Relaxed structures: R-3m Bi2Te2S(0001) on P42/nmc HfO2(101)

3 cells of Bi2Te2S(0001) on 2 of HfO2(101), with [1-100] along [010]; the film is strained by −1.9% and −3.4% in the plane and +3.0% along its normal. The learned potential PET-MAD placed the film on the substrate, for up to three pairs of terminations. DFT then relaxed up to 6 Å on each side of the interface, with the rest of the substrate held and the rest of the film rigid, and the same atoms of each slab alone.

The strained slab of R-3m Bi2Te2S(0001) alone (18 Bi, 9 S and 18 Te atoms), relaxed in r2SCAN+rVV10:
45
Lattice="-7.1284 0 0 -3.5642 -6.265 0 0 0 43.2" pbc="T T F"
Te -8.584 -4.256 7.496
Te -5.018 -2.168 7.495
Te -1.455 -0.081 7.495
Bi -3.846 -4.256 9.321
Bi -7.41 -2.167 9.321
Bi -3.846 -0.079 9.322
S -6.239 -4.259 11.113
S -2.672 -2.171 11.114
S -6.238 -0.082 11.113
Bi -8.631 -4.258 12.889
Bi -5.067 -2.17 12.889
Bi -1.503 -0.081 12.889
Te -3.89 -4.26 14.719
Te -7.454 -2.172 14.719
Te -3.89 -0.084 14.719
Te -6.229 -4.255 17.995
Te -2.665 -2.166 17.995
Te -6.229 -0.078 17.995
Bi -8.616 -4.255 19.823
Bi -5.052 -2.167 19.823
Bi -1.488 -0.078 19.823
S -3.871 -4.257 21.604
S -7.435 -2.169 21.604
S -3.871 -0.081 21.604
Bi -6.255 -4.258 23.385
Bi -2.691 -2.17 23.385
Bi -6.255 -0.081 23.385
Te -8.642 -4.26 25.214
Te -5.078 -2.172 25.214
Te -1.514 -0.084 25.214
Te -3.853 -4.255 28.49
Te -7.417 -2.166 28.49
Te -3.853 -0.078 28.49
Bi -6.24 -4.255 30.319
Bi -2.676 -2.167 30.319
Bi -6.24 -0.078 30.319
S -8.637 -4.258 32.091
S -5.073 -2.17 32.091
S -1.509 -0.082 32.091
Bi -3.9 -4.253 33.878
Bi -7.464 -2.165 33.878
Bi -3.9 -0.077 33.878
Te -6.29 -4.257 35.705
Te -2.725 -2.169 35.705
Te -6.29 -0.08 35.705
